Relaxed crystal structures

Mn7F16 (C2/m), relaxed in r2SCAN+U:
{"group": "C2/m", "cell": {"a": 6.533, "b": 13.542, "c": 7.662, "beta": 115.1}, "sites": [["Mn", "2a", 0, 0, 0], ["Mn", "2b", 0, 0.5, 0], ["Mn", "2c", 0, 0, 0.5], ["Mn", "4e", 0.25, 0.25, 0], ["Mn", "4f", 0.25, 0.25, 0.5], ["F", "4g", 0, 0.1528, 0], ["F", "4g", 0, 0.3539, 0], ["F", "4i", 0.162, 0, 0.8077], ["F", "4i", 0.3659, 0, 0.1663], ["F", "8j", 0.0998, 0.2579, 0.6995], ["F", "8j", 0.1975, 0.0988, 0.4922]]}
